Relaxed structures from a DFT study of these cases:
- a 2-atom Pt cluster on TiN(111), with a full layer of NH in the places of the next N
- a single Pt adatom on TiN(111), with a full layer of NH in the places of the next N
- a 3-atom Pt cluster on TiN(111), with a full layer of NH in the places of the next N
- a 4-atom Pt cluster on TiN(111), with a full layer of NH in the places of the next N
- a 5-atom Pt cluster on TiN(111), with a full layer of NH in the places of the next N
- a 6-atom Pt cluster on TiN(111), with a full layer of NH in the places of the next N

They can include metastable forms and reference structures, such as a clean host or a free molecule. Learned potentials proposed many of the starting structures, and made any amorphous part.

A slab (H12N48O12Pt5Ti48), relaxed in PBEsol with the first 48 atoms held:
125
Lattice="10.3475 0 0 -5.1737 8.9612 0 0 0 28.9" pbc="T T F"
O 1.725 0 2
O 6.898 0 2
O -0.862 1.494 2
O 4.311 1.494 2
O 1.725 2.987 2
O 6.898 2.987 2
O -0.862 4.481 2
O 4.311 4.481 2
O -3.449 5.974 2
O 1.725 5.974 2
O -0.862 7.468 2
O 4.311 7.468 2
Ti 3.449 0 2.95
Ti 8.623 0 2.95
Ti 0.862 1.494 2.95
Ti 6.036 1.494 2.95
Ti -1.725 2.987 2.95
Ti 3.449 2.987 2.95
Ti 0.862 4.481 2.95
Ti 6.036 4.481 2.95
Ti -1.725 5.974 2.95
Ti 3.449 5.974 2.95
Ti -4.312 7.468 2.95
Ti 0.862 7.468 2.95
N 0 0 4.17
N 5.174 0 4.17
N 2.587 1.494 4.17
N 7.761 1.494 4.17
N 0 2.987 4.17
N 5.174 2.987 4.17
N -2.587 4.481 4.17
N 2.587 4.481 4.17
N 0 5.974 4.17
N 5.174 5.974 4.17
N -2.587 7.468 4.17
N 2.587 7.468 4.17
Ti 1.725 0 5.389
Ti 6.898 0 5.389
Ti -0.862 1.494 5.389
Ti 4.311 1.494 5.389
Ti 1.725 2.987 5.389
Ti 6.898 2.987 5.389
Ti -0.862 4.481 5.389
Ti 4.311 4.481 5.389
Ti -3.449 5.974 5.389
Ti 1.725 5.974 5.389
Ti -0.862 7.468 5.389
Ti 4.311 7.468 5.389
N 8.621 0.005 6.591
N 0.864 1.495 6.589
N 6.032 1.493 6.599
N 3.453 2.986 6.594
N 8.618 2.987 6.594
N 0.865 4.479 6.587
N 6.032 4.479 6.597
N -1.728 5.97 6.594
N 3.453 5.979 6.589
N -4.313 7.469 6.592
N 0.864 7.469 6.594
N -1.724 8.956 6.595
Ti -0.004 0.011 7.79
Ti 2.588 1.486 7.789
Ti 7.748 1.489 7.811
Ti 0.002 2.99 7.794
Ti 5.172 2.985 7.812
Ti 2.593 4.49 7.79
Ti 7.749 4.475 7.815
Ti -0.001 5.967 7.788
Ti 5.174 5.977 7.812
Ti -2.589 7.463 7.806
Ti 2.594 7.472 7.8
Ti -0.009 8.956 7.81
N 1.742 0.003 9.016
N 6.884 0.014 9.021
N 4.315 1.467 9.038
N 9.477 1.498 9.002
N 1.735 2.991 8.993
N 6.876 2.964 9.039
N -0.856 4.481 9
N 4.315 4.483 9.015
N -3.448 5.981 9.013
N 1.735 5.962 8.999
N -0.877 7.474 9.013
N 4.311 7.483 9.017
Ti 0.853 1.498 10.213
Ti -1.714 3.009 10.21
Ti 3.416 2.98 10.19
Ti 0.851 4.484 10.238
Ti 6.047 4.511 10.231
Ti -1.711 5.949 10.211
Ti 3.447 5.969 10.245
Ti 0.878 7.429 10.181
Ti 6.01 7.48 10.2
Ti 3.457 8.948 10.228
Ti 3.424 0.018 10.302
Ti 6.024 1.487 10.283
N -0.007 0.013 11.304
N 2.526 1.587 11.279
N -0.001 2.989 11.289
N -2.578 4.51 11.285
N 2.602 4.477 11.304
N 0.016 5.939 11.277
N 5.182 5.99 11.314
N 2.589 7.469 11.295
N 7.812 1.561 11.4
N 5.208 3.031 11.426
N -2.561 7.425 11.435
N -0.004 8.778 11.368
H 5.806 0.198 12.147
H 4.482 3.34 12.099
H -3.175 6.946 12.112
H 8.41 1.173 12.153
H 0.179 0.009 12.318
H 2.457 1.57 12.323
H 0.006 2.969 12.314
H 7.737 4.367 12.303
H 2.48 4.47 12.322
H 5.1 5.97 12.336
H -0.084 6.127 12.282
H 2.528 7.521 12.32
Pt -1.504 8.585 12.834
Pt 6.306 1.98 12.883
Pt 4.667 1.067 14.587
Pt 2.268 0.483 14.685
Pt 7.101 0.959 14.958

A slab (H12N48O12Pt6Ti48), relaxed in r2SCAN+rVV10 with the first 48 atoms held:
126
Lattice="10.3475 0 0 -5.1737 8.9612 0 0 0 28.9" pbc="T T F"
O 1.725 0 2
O 6.898 0 2
O -0.862 1.494 2
O 4.311 1.494 2
O 1.725 2.987 2
O 6.898 2.987 2
O -0.862 4.481 2
O 4.311 4.481 2
O -3.449 5.974 2
O 1.725 5.974 2
O -0.862 7.468 2
O 4.311 7.468 2
Ti 3.449 0 2.95
Ti 8.623 0 2.95
Ti 0.862 1.494 2.95
Ti 6.036 1.494 2.95
Ti -1.725 2.987 2.95
Ti 3.449 2.987 2.95
Ti 0.862 4.481 2.95
Ti 6.036 4.481 2.95
Ti -1.725 5.974 2.95
Ti 3.449 5.974 2.95
Ti -4.312 7.468 2.95
Ti 0.862 7.468 2.95
N 0 0 4.17
N 5.174 0 4.17
N 2.587 1.494 4.17
N 7.761 1.494 4.17
N 0 2.987 4.17
N 5.174 2.987 4.17
N -2.587 4.481 4.17
N 2.587 4.481 4.17
N 0 5.974 4.17
N 5.174 5.974 4.17
N -2.587 7.468 4.17
N 2.587 7.468 4.17
Ti 1.725 0 5.389
Ti 6.898 0 5.389
Ti -0.862 1.494 5.389
Ti 4.311 1.494 5.389
Ti 1.725 2.987 5.389
Ti 6.898 2.987 5.389
Ti -0.862 4.481 5.389
Ti 4.311 4.481 5.389
Ti -3.449 5.974 5.389
Ti 1.725 5.974 5.389
Ti -0.862 7.468 5.389
Ti 4.311 7.468 5.389
N 8.623 0.002 6.606
N 0.862 1.493 6.603
N 6.035 1.493 6.606
N 3.45 2.987 6.603
N 8.619 2.987 6.605
N 0.862 4.481 6.603
N 6.035 4.481 6.606
N -1.725 5.972 6.606
N 3.451 5.977 6.605
N -4.31 7.469 6.606
N 0.864 7.467 6.606
N -1.723 8.958 6.605
Ti 2.589 1.488 7.8
Ti 7.755 1.494 7.814
Ti -0.006 2.987 7.8
Ti 5.176 2.987 7.814
Ti 2.589 4.486 7.8
Ti 7.755 4.48 7.814
Ti -0.001 5.976 7.814
Ti 5.176 5.979 7.814
Ti -2.584 7.463 7.814
Ti 2.589 7.473 7.813
Ti 0.002 8.957 7.813
Ti 5.172 8.959 7.814
N 4.316 1.494 9.034
N 9.483 1.49 9.035
N 1.724 2.987 9.018
N 6.902 2.987 9.049
N -0.865 4.484 9.035
N 4.316 4.481 9.035
N 1.722 5.978 9.034
N -0.865 7.471 9.048
N 4.309 7.464 9.048
N -3.451 8.957 9.034
N 6.898 0 9.051
N -3.449 5.974 9.051
Ti 3.44 0.017 10.283
Ti 0.862 1.494 10.289
Ti 6.033 1.51 10.315
Ti -1.705 2.987 10.284
Ti 3.449 2.987 10.289
Ti 0.862 4.481 10.289
Ti 6.032 4.465 10.316
Ti -1.709 5.979 10.316
Ti 3.439 5.958 10.283
Ti 0.85 7.457 10.314
Ti 6.024 7.479 10.315
Ti 3.464 8.956 10.315
N 0.002 0.003 11.331
N 5.169 0.006 11.346
N 2.586 1.496 11.296
N 7.768 1.494 11.348
N 0.004 2.987 11.298
N 5.169 2.987 11.334
N -2.58 4.48 11.348
N 2.585 4.478 11.296
N 0.002 5.971 11.332
N 5.169 5.968 11.346
N -2.59 7.476 11.347
N 2.584 7.46 11.347
H 5.123 0.051 12.363
H 0.086 0.155 12.414
H 2.557 1.542 12.375
H 7.828 1.518 12.365
H 0.061 2.985 12.377
H 4.993 2.984 12.416
H 2.558 4.432 12.375
H -2.522 4.455 12.365
H 0.091 5.822 12.414
H 5.121 5.927 12.363
H 2.568 7.396 12.364
H -2.603 7.539 12.364
Pt 2.487 1.659 14.339
Pt 0.2 2.991 14.343
Pt 2.497 4.308 14.341
Pt 0.3 0.532 14.38
Pt 4.565 2.976 14.388
Pt 0.317 5.449 14.384

A slab (H12N48O12Pt6Ti48), relaxed in r2SCAN+rVV10 with the first 48 atoms held:
126
Lattice="10.3475 0 0 -5.1737 8.9612 0 0 0 28.9" pbc="T T F"
O 1.725 0 2
O 6.898 0 2
O -0.862 1.494 2
O 4.311 1.494 2
O 1.725 2.987 2
O 6.898 2.987 2
O -0.862 4.481 2
O 4.311 4.481 2
O -3.449 5.974 2
O 1.725 5.974 2
O -0.862 7.468 2
O 4.311 7.468 2
Ti 3.449 0 2.95
Ti 8.623 0 2.95
Ti 0.862 1.494 2.95
Ti 6.036 1.494 2.95
Ti -1.725 2.987 2.95
Ti 3.449 2.987 2.95
Ti 0.862 4.481 2.95
Ti 6.036 4.481 2.95
Ti -1.725 5.974 2.95
Ti 3.449 5.974 2.95
Ti -4.312 7.468 2.95
Ti 0.862 7.468 2.95
N 0 0 4.17
N 5.174 0 4.17
N 2.587 1.494 4.17
N 7.761 1.494 4.17
N 0 2.987 4.17
N 5.174 2.987 4.17
N -2.587 4.481 4.17
N 2.587 4.481 4.17
N 0 5.974 4.17
N 5.174 5.974 4.17
N -2.587 7.468 4.17
N 2.587 7.468 4.17
Ti 1.725 0 5.389
Ti 6.898 0 5.389
Ti -0.862 1.494 5.389
Ti 4.311 1.494 5.389
Ti 1.725 2.987 5.389
Ti 6.898 2.987 5.389
Ti -0.862 4.481 5.389
Ti 4.311 4.481 5.389
Ti -3.449 5.974 5.389
Ti 1.725 5.974 5.389
Ti -0.862 7.468 5.389
Ti 4.311 7.468 5.389
N 3.45 0 6.6
N 8.619 0 6.606
N 0.859 1.493 6.605
N 6.037 1.497 6.605
N -1.725 2.987 6.608
N 3.452 2.99 6.605
N 0.864 4.478 6.606
N 6.038 4.484 6.606
N -1.722 5.972 6.605
N 3.449 5.974 6.608
N 0.864 7.464 6.605
N 6.033 7.468 6.605
Ti 5.172 0 7.795
Ti 10.334 0 7.815
Ti 2.588 1.492 7.793
Ti 7.762 1.494 7.817
Ti -0.001 2.988 7.817
Ti 5.181 2.999 7.816
Ti 2.586 4.482 7.817
Ti 7.76 4.479 7.817
Ti 0.007 5.962 7.816
Ti 5.173 5.973 7.817
Ti -2.586 7.469 7.793
Ti 2.588 7.467 7.817
N 1.728 0 9.021
N 6.902 0 9.038
N -0.863 1.494 9.049
N 4.31 1.491 9.021
N 1.723 2.991 9.037
N -0.861 4.481 9.05
N 4.312 4.481 9.05
N 6.896 5.971 9.037
N -0.864 7.471 9.021
N 4.311 7.468 9.049
N 6.898 2.988 9.05
N 1.724 5.973 9.051
Ti 3.448 0.001 10.295
Ti 8.656 0.001 10.329
Ti 0.867 1.492 10.288
Ti 6.032 1.49 10.291
Ti -1.724 2.989 10.293
Ti 3.447 2.981 10.287
Ti 0.845 4.511 10.335
Ti 6.019 4.451 10.335
Ti -1.727 5.982 10.287
Ti 3.449 5.974 10.293
Ti -4.307 7.47 10.288
Ti 0.859 7.473 10.291
N 0.017 0 11.328
N 5.17 0 11.298
N 2.589 1.49 11.297
N 7.758 1.491 11.349
N 0.004 2.986 11.35
N 5.164 2.972 11.331
N -2.588 4.487 11.349
N 2.586 4.475 11.349
N -0.009 5.99 11.331
N 5.178 5.976 11.35
N -2.585 7.472 11.297
N 2.584 7.471 11.349
H 0.181 -0.001 12.411
H 5.105 0 12.375
H 2.61 1.446 12.375
H 7.679 1.493 12.365
H 5.065 2.818 12.412
H 0.045 2.906 12.365
H 2.634 4.399 12.364
H -2.539 4.563 12.364
H -0.11 6.142 12.412
H 5.219 6.055 12.365
H -2.564 7.514 12.375
H 2.506 7.469 12.365
Pt 2.641 1.324 14.344
Pt -2.533 7.634 14.344
Pt -0.24 8.959 14.341
Pt 4.827 2.455 14.382
Pt -0.348 6.501 14.383
Pt -4.606 8.96 14.393

A slab (H12N48O12Pt6Ti48, net moment 1.1 μB), relaxed in r2SCAN+rVV10 with the first 48 atoms held:
126
Lattice="10.3475 0 0 -5.1737 8.9612 0 0 0 28.9" pbc="T T F"
O 1.725 0 2
O 6.898 0 2
O -0.862 1.494 2
O 4.311 1.494 2
O 1.725 2.987 2
O 6.898 2.987 2
O -0.862 4.481 2
O 4.311 4.481 2
O -3.449 5.974 2
O 1.725 5.974 2
O -0.862 7.468 2
O 4.311 7.468 2
Ti 3.449 0 2.95
Ti 8.623 0 2.95
Ti 0.862 1.494 2.95
Ti 6.036 1.494 2.95
Ti -1.725 2.987 2.95
Ti 3.449 2.987 2.95
Ti 0.862 4.481 2.95
Ti 6.036 4.481 2.95
Ti -1.725 5.974 2.95
Ti 3.449 5.974 2.95
Ti -4.312 7.468 2.95
Ti 0.862 7.468 2.95
N 0 0 4.17
N 5.174 0 4.17
N 2.587 1.494 4.17
N 7.761 1.494 4.17
N 0 2.987 4.17
N 5.174 2.987 4.17
N -2.587 4.481 4.17
N 2.587 4.481 4.17
N 0 5.974 4.17
N 5.174 5.974 4.17
N -2.587 7.468 4.17
N 2.587 7.468 4.17
Ti 1.725 0 5.389
Ti 6.898 0 5.389
Ti -0.862 1.494 5.389
Ti 4.311 1.494 5.389
Ti 1.725 2.987 5.389
Ti 6.898 2.987 5.389
Ti -0.862 4.481 5.389
Ti 4.311 4.481 5.389
Ti -3.449 5.974 5.389
Ti 1.725 5.974 5.389
Ti -0.862 7.468 5.389
Ti 4.311 7.468 5.389
N 3.452 0.004 6.609
N 0.858 1.491 6.607
N 6.037 1.491 6.611
N 3.446 2.987 6.612
N 8.618 2.987 6.608
N 0.858 4.483 6.607
N 6.037 4.483 6.611
N -1.721 5.978 6.607
N 3.451 5.97 6.609
N -4.311 7.471 6.608
N 0.863 7.464 6.608
N 3.453 8.958 6.607
Ti 2.58 1.49 7.822
Ti 7.765 1.49 7.822
Ti 0.002 2.987 7.827
Ti 5.173 2.987 7.829
Ti -2.582 4.485 7.822
Ti 2.58 4.484 7.822
Ti 0 5.976 7.847
Ti 5.175 5.979 7.824
Ti -2.587 7.467 7.829
Ti 2.587 7.468 7.829
Ti -5.174 8.96 7.848
Ti 0.001 8.956 7.824
N 1.735 0.012 9.047
N 9.469 1.495 9.043
N 6.888 2.987 9.05
N -0.879 4.479 9.043
N 1.735 5.963 9.048
N 4.318 7.449 9.048
N -0.856 7.486 9.048
N 6.898 0.001 9.056
N 4.317 1.502 9.051
N 1.724 2.987 9.053
N 4.317 4.472 9.051
N -3.449 5.973 9.056
Ti 3.451 0.003 10.245
Ti -1.723 2.987 10.236
Ti 3.451 5.971 10.245
Ti 0.817 1.499 10.263
Ti 6.05 1.474 10.302
Ti 3.424 2.987 10.289
Ti 0.817 4.475 10.263
Ti 6.05 4.5 10.302
Ti -1.706 6.017 10.265
Ti 0.889 7.436 10.268
Ti -4.285 7.5 10.268
Ti 3.468 8.919 10.265
N 5.17 2.987 11.167
N -0.051 2.987 11.349
N 0.001 5.977 11.358
N 2.612 7.424 11.356
N -2.561 7.512 11.356
N -5.173 8.959 11.358
N 7.797 1.425 11.453
N 2.511 1.51 11.459
N -2.551 4.549 11.453
N 2.511 4.464 11.459
N 5.221 6.011 11.458
N 0.047 8.925 11.458
H 2.436 0.81 12.202
H 8.433 1.719 12.204
H 5.114 2.987 12.196
H -1.915 4.255 12.204
H 2.436 5.164 12.202
H 4.702 6.425 12.236
H -0.472 8.511 12.236
H -0.002 0.015 12.375
H 0.14 2.987 12.352
H -0.002 5.96 12.375
H -2.662 7.321 12.353
H 2.511 7.615 12.353
Pt 6.246 1.24 12.929
Pt 3.072 2.987 12.926
Pt 6.245 4.734 12.929
Pt 7.059 2.987 14.509
Pt 4.443 1.698 14.607
Pt 4.443 4.277 14.607

A slab (H12N48O12Pt6Ti48, net moment 1.2 μB), relaxed in RPBE with the first 48 atoms held:
126
Lattice="10.3475 0 0 -5.1737 8.9612 0 0 0 28.9" pbc="T T F"
O 1.725 0 2
O 6.898 0 2
O -0.862 1.494 2
O 4.311 1.494 2
O 1.725 2.987 2
O 6.898 2.987 2
O -0.862 4.481 2
O 4.311 4.481 2
O -3.449 5.974 2
O 1.725 5.974 2
O -0.862 7.468 2
O 4.311 7.468 2
Ti 3.449 0 2.95
Ti 8.623 0 2.95
Ti 0.862 1.494 2.95
Ti 6.036 1.494 2.95
Ti -1.725 2.987 2.95
Ti 3.449 2.987 2.95
Ti 0.862 4.481 2.95
Ti 6.036 4.481 2.95
Ti -1.725 5.974 2.95
Ti 3.449 5.974 2.95
Ti -4.312 7.468 2.95
Ti 0.862 7.468 2.95
N 0 0 4.17
N 5.174 0 4.17
N 2.587 1.494 4.17
N 7.761 1.494 4.17
N 0 2.987 4.17
N 5.174 2.987 4.17
N -2.587 4.481 4.17
N 2.587 4.481 4.17
N 0 5.974 4.17
N 5.174 5.974 4.17
N -2.587 7.468 4.17
N 2.587 7.468 4.17
Ti 1.725 0 5.389
Ti 6.898 0 5.389
Ti -0.862 1.494 5.389
Ti 4.311 1.494 5.389
Ti 1.725 2.987 5.389
Ti 6.898 2.987 5.389
Ti -0.862 4.481 5.389
Ti 4.311 4.481 5.389
Ti -3.449 5.974 5.389
Ti 1.725 5.974 5.389
Ti -0.862 7.468 5.389
Ti 4.311 7.468 5.389
N 8.623 0.001 6.64
N 0.863 1.494 6.636
N 6.035 1.493 6.64
N 3.449 2.987 6.636
N 8.621 2.987 6.638
N 0.863 4.481 6.636
N 6.035 4.481 6.64
N -1.724 5.974 6.64
N 3.45 5.976 6.639
N -4.311 7.468 6.64
N 0.863 7.467 6.64
N -1.724 8.96 6.639
Ti 0.001 0.001 7.874
Ti 2.588 1.492 7.866
Ti 7.758 1.494 7.873
Ti -0.002 2.987 7.866
Ti 5.173 2.987 7.875
Ti 2.588 4.483 7.866
Ti 7.758 4.48 7.873
Ti 0.001 5.974 7.875
Ti 5.175 5.977 7.874
Ti -2.585 7.465 7.874
Ti 2.589 7.47 7.874
Ti 0.001 8.958 7.874
N 6.899 0 9.122
N 4.314 1.495 9.115
N 9.485 1.492 9.113
N 1.724 2.987 9.106
N 6.9 2.987 9.121
N -0.863 4.483 9.114
N 4.314 4.48 9.114
N -3.449 5.974 9.122
N 1.723 5.976 9.114
N -0.863 7.47 9.122
N 4.311 7.466 9.121
N -3.451 8.96 9.114
Ti 3.44 0.017 10.379
Ti 0.863 1.496 10.381
Ti 6.037 1.504 10.398
Ti -1.706 2.987 10.377
Ti 3.445 2.987 10.381
Ti 0.863 4.478 10.381
Ti 6.037 4.47 10.396
Ti -1.715 5.981 10.397
Ti 3.44 5.957 10.379
Ti 0.853 7.461 10.398
Ti 6.026 7.474 10.398
Ti 3.459 8.955 10.396
N 2.587 1.493 11.448
N -0.002 2.987 11.447
N 2.587 4.481 11.448
N 5.173 0.004 11.462
N 7.765 1.492 11.462
N 5.176 2.987 11.464
N -2.583 4.482 11.461
N -0.001 5.975 11.464
N 5.173 5.97 11.463
N -2.59 7.471 11.463
N 2.584 7.464 11.461
N 5.172 8.96 11.464
H 5.141 0.035 12.483
H 0.06 0.111 12.513
H 2.558 1.536 12.503
H 7.818 1.506 12.482
H 0.044 2.989 12.502
H 5.052 2.989 12.509
H 2.558 4.439 12.503
H -2.53 4.469 12.482
H 0.059 5.863 12.512
H 5.14 5.933 12.484
H 2.578 7.421 12.482
H -2.601 7.52 12.483
Pt 0.281 0.502 14.824
Pt 2.487 1.64 14.764
Pt 0.146 2.98 14.759
Pt 2.475 4.334 14.766
Pt 0.264 5.458 14.844
Pt 4.563 2.996 14.871

A slab (H12N48O12Pt6Ti48), relaxed in PBEsol with the first 48 atoms held:
126
Lattice="10.3475 0 0 -5.1737 8.9612 0 0 0 28.9" pbc="T T F"
O 1.725 0 2
O 6.898 0 2
O -0.862 1.494 2
O 4.311 1.494 2
O 1.725 2.987 2
O 6.898 2.987 2
O -0.862 4.481 2
O 4.311 4.481 2
O -3.449 5.974 2
O 1.725 5.974 2
O -0.862 7.468 2
O 4.311 7.468 2
Ti 3.449 0 2.95
Ti 8.623 0 2.95
Ti 0.862 1.494 2.95
Ti 6.036 1.494 2.95
Ti -1.725 2.987 2.95
Ti 3.449 2.987 2.95
Ti 0.862 4.481 2.95
Ti 6.036 4.481 2.95
Ti -1.725 5.974 2.95
Ti 3.449 5.974 2.95
Ti -4.312 7.468 2.95
Ti 0.862 7.468 2.95
N 0 0 4.17
N 5.174 0 4.17
N 2.587 1.494 4.17
N 7.761 1.494 4.17
N 0 2.987 4.17
N 5.174 2.987 4.17
N -2.587 4.481 4.17
N 2.587 4.481 4.17
N 0 5.974 4.17
N 5.174 5.974 4.17
N -2.587 7.468 4.17
N 2.587 7.468 4.17
Ti 1.725 0 5.389
Ti 6.898 0 5.389
Ti -0.862 1.494 5.389
Ti 4.311 1.494 5.389
Ti 1.725 2.987 5.389
Ti 6.898 2.987 5.389
Ti -0.862 4.481 5.389
Ti 4.311 4.481 5.389
Ti -3.449 5.974 5.389
Ti 1.725 5.974 5.389
Ti -0.862 7.468 5.389
Ti 4.311 7.468 5.389
N 8.623 0.002 6.592
N 0.862 1.493 6.589
N 6.035 1.493 6.592
N 3.45 2.987 6.589
N 8.62 2.987 6.591
N 0.862 4.481 6.589
N 6.035 4.482 6.592
N -1.725 5.973 6.592
N 3.451 5.977 6.591
N -4.31 7.468 6.592
N 0.863 7.467 6.592
N -1.723 8.959 6.591
Ti 2.589 1.49 7.779
Ti 7.756 1.493 7.791
Ti -0.004 2.987 7.779
Ti 5.176 2.987 7.791
Ti 2.589 4.485 7.779
Ti 7.756 4.481 7.791
Ti -0.001 5.976 7.791
Ti 5.176 5.978 7.791
Ti -2.584 7.463 7.792
Ti 2.589 7.472 7.791
Ti 0.002 8.957 7.791
Ti 5.173 8.96 7.791
N 6.898 0 9.018
N 4.316 1.495 9.002
N 9.484 1.49 9.002
N 1.725 2.987 8.99
N 6.903 2.987 9.015
N -0.863 4.485 9.002
N 4.316 4.48 9.002
N -3.449 5.974 9.018
N 1.722 5.977 9.002
N -0.864 7.471 9.015
N 4.309 7.464 9.015
N -3.452 8.958 9.002
Ti 3.439 0.019 10.236
Ti 0.863 1.494 10.244
Ti -1.703 2.987 10.236
Ti 3.449 2.987 10.244
Ti 0.863 4.48 10.245
Ti 3.438 5.956 10.236
Ti 6.034 1.51 10.268
Ti 6.034 4.464 10.268
Ti -1.708 5.981 10.268
Ti 0.849 7.458 10.267
Ti 6.023 7.479 10.268
Ti 3.465 8.955 10.268
N 0.001 0.001 11.295
N 5.169 0.008 11.3
N 2.587 1.495 11.259
N 7.769 1.494 11.3
N 0.001 2.987 11.26
N 5.173 2.987 11.295
N -2.578 4.481 11.3
N 2.586 4.48 11.26
N 0.001 5.973 11.295
N 5.169 5.967 11.3
N -2.591 7.476 11.3
N 2.583 7.46 11.3
H 5.111 0.057 12.324
H 7.841 1.518 12.324
H -2.508 4.455 12.325
H 5.112 5.918 12.324
H 2.568 7.385 12.324
H -2.605 7.551 12.325
H 0.096 0.169 12.386
H 2.558 1.545 12.353
H 0.06 2.988 12.353
H 4.982 2.986 12.385
H 2.558 4.429 12.353
H 0.099 5.809 12.385
Pt 0.307 0.542 14.346
Pt 2.49 1.659 14.309
Pt 0.198 2.992 14.31
Pt 4.555 2.981 14.349
Pt 2.495 4.311 14.311
Pt 0.319 5.441 14.348

A slab (H12N48O12Pt6Ti48, net moment 1.5 μB), relaxed in RPBE with the first 48 atoms held:
126
Lattice="10.3475 0 0 -5.1737 8.9612 0 0 0 28.9" pbc="T T F"
O 1.725 0 2
O 6.898 0 2
O -0.862 1.494 2
O 4.311 1.494 2
O 1.725 2.987 2
O 6.898 2.987 2
O -0.862 4.481 2
O 4.311 4.481 2
O -3.449 5.974 2
O 1.725 5.974 2
O -0.862 7.468 2
O 4.311 7.468 2
Ti 3.449 0 2.95
Ti 8.623 0 2.95
Ti 0.862 1.494 2.95
Ti 6.036 1.494 2.95
Ti -1.725 2.987 2.95
Ti 3.449 2.987 2.95
Ti 0.862 4.481 2.95
Ti 6.036 4.481 2.95
Ti -1.725 5.974 2.95
Ti 3.449 5.974 2.95
Ti -4.312 7.468 2.95
Ti 0.862 7.468 2.95
N 0 0 4.17
N 5.174 0 4.17
N 2.587 1.494 4.17
N 7.761 1.494 4.17
N 0 2.987 4.17
N 5.174 2.987 4.17
N -2.587 4.481 4.17
N 2.587 4.481 4.17
N 0 5.974 4.17
N 5.174 5.974 4.17
N -2.587 7.468 4.17
N 2.587 7.468 4.17
Ti 1.725 0 5.389
Ti 6.898 0 5.389
Ti -0.862 1.494 5.389
Ti 4.311 1.494 5.389
Ti 1.725 2.987 5.389
Ti 6.898 2.987 5.389
Ti -0.862 4.481 5.389
Ti 4.311 4.481 5.389
Ti -3.449 5.974 5.389
Ti 1.725 5.974 5.389
Ti -0.862 7.468 5.389
Ti 4.311 7.468 5.389
N 3.452 0.006 6.643
N 0.858 1.492 6.642
N 6.037 1.492 6.645
N 3.446 2.987 6.645
N 8.617 2.987 6.643
N 0.858 4.483 6.642
N 6.038 4.483 6.645
N -1.721 5.977 6.642
N 3.452 5.969 6.643
N -4.311 7.472 6.642
N 0.863 7.464 6.642
N 3.453 8.959 6.642
Ti 0 0 7.905
Ti 2.581 1.493 7.879
Ti 7.764 1.489 7.88
Ti -0.001 2.987 7.884
Ti 5.175 2.987 7.893
Ti -2.584 4.486 7.88
Ti 2.581 4.481 7.879
Ti 0 5.975 7.905
Ti 5.176 5.979 7.88
Ti -2.586 7.47 7.884
Ti 2.588 7.466 7.884
Ti 0.003 8.957 7.88
N 1.738 0.015 9.121
N 6.899 0 9.13
N 4.318 1.504 9.13
N 9.466 1.497 9.12
N 1.723 2.987 9.128
N 6.886 2.987 9.131
N -0.882 4.477 9.12
N 4.318 4.47 9.13
N -3.449 5.975 9.13
N 1.738 5.96 9.121
N 4.318 7.448 9.121
N -0.856 7.488 9.121
Ti 3.451 0.004 10.332
Ti 8.621 2.987 10.329
Ti 3.452 5.971 10.332
Ti 0.814 1.502 10.352
Ti 6.053 1.465 10.405
Ti 3.416 2.987 10.393
Ti 0.814 4.472 10.352
Ti 6.053 4.509 10.405
Ti -1.707 6.022 10.353
Ti 0.895 7.431 10.353
Ti -4.279 7.505 10.353
Ti 3.467 8.913 10.353
N 5.173 2.987 11.285
N -0.067 2.987 11.475
N 0 5.976 11.476
N 2.62 7.409 11.476
N -2.553 7.527 11.476
N -5.173 8.959 11.476
N 7.77 1.406 11.607
N 2.506 1.535 11.607
N 2.506 4.44 11.607
N -2.578 4.569 11.607
N 5.246 6.014 11.605
N 0.072 8.922 11.605
H 2.413 0.791 12.307
H 8.467 1.687 12.306
H 5.13 2.987 12.325
H -1.88 4.288 12.306
H 2.413 5.184 12.307
H 4.684 6.472 12.33
H -0.49 8.464 12.33
H 0.002 0.003 12.498
H 0.171 2.987 12.472
H 0.002 5.971 12.498
H -2.667 7.321 12.474
H 2.507 7.615 12.474
Pt 6.22 1.216 13.117
Pt 3.093 2.987 13.115
Pt 6.22 4.759 13.117
Pt 4.399 1.642 14.868
Pt 6.835 2.987 14.858
Pt 4.399 4.332 14.868
